Relaxed surfaces of ZnSeO3 (Pnma)

Miller indices refer to the conventional cell with roughly a = 5.9 Å, b = 7.7 Å, c = 5.0 Å. A slab's termination, or an adsorbate's site, needn't be the most stable one. Unless it was free, the lattice is the bulk crystal's, which may come from another functional.

A (001) slab (36 O, 12 Se and 12 Zn atoms), relaxed in r2SCAN:
60
Lattice="5.9289 0 0 0 7.66 0 0 0 28.3693" pbc="T T F"
O 5.628 1.915 7.07
O 1.663 4.418 7.102
O 1.663 7.072 7.102
Se 3.97 1.915 7.458
Se 2.624 5.745 7.534
Zn 0.132 3.874 8.09
Zn 0.132 7.616 8.09
O 4.094 0.544 8.497
O 4.094 3.286 8.497
O 5.467 5.745 8.812
O 2.552 5.745 9.295
O 1.157 0.613 9.753
O 1.157 3.217 9.753
Zn 3.008 3.84 10.235
Zn 3.008 7.65 10.235
Se 0.188 1.915 10.364
Se 5.741 5.745 10.515
O 4.79 4.414 11.046
O 4.79 7.076 11.046
O 3.435 1.915 11.262
O 0.454 1.915 12.042
O 1.823 4.423 12.254
O 1.823 7.067 12.254
Se 2.775 5.745 12.808
Se 3.141 1.915 12.946
Zn 0.022 3.838 12.998
Zn 0.022 7.652 12.998
O 4.087 0.598 13.569
O 4.087 3.232 13.569
O 5.485 5.745 13.849
O 2.521 5.745 14.52
O 1.123 0.598 14.8
O 1.123 3.232 14.8
Se 0.176 1.915 15.423
Zn 2.987 3.838 15.372
Zn 2.987 7.652 15.372
Se 5.74 5.745 15.561
O 4.787 4.423 16.116
O 4.787 7.067 16.116
O 3.419 1.915 16.328
O 0.471 1.915 17.107
O 1.825 4.414 17.323
O 1.825 7.076 17.323
Se 2.777 5.745 17.854
Se 3.152 1.915 18.005
Zn 0.043 3.84 18.135
Zn 0.043 7.65 18.135
O 4.121 0.613 18.616
O 4.121 3.217 18.616
O 5.516 5.745 19.074
O 2.502 5.745 19.557
O 1.129 0.544 19.872
O 1.129 3.286 19.872
Zn 3.097 3.874 20.279
Zn 3.097 7.616 20.279
Se 5.589 5.745 20.835
Se 1.005 1.915 20.912
O 2.664 1.915 21.299
O 4.627 4.418 21.268
O 4.627 7.072 21.268
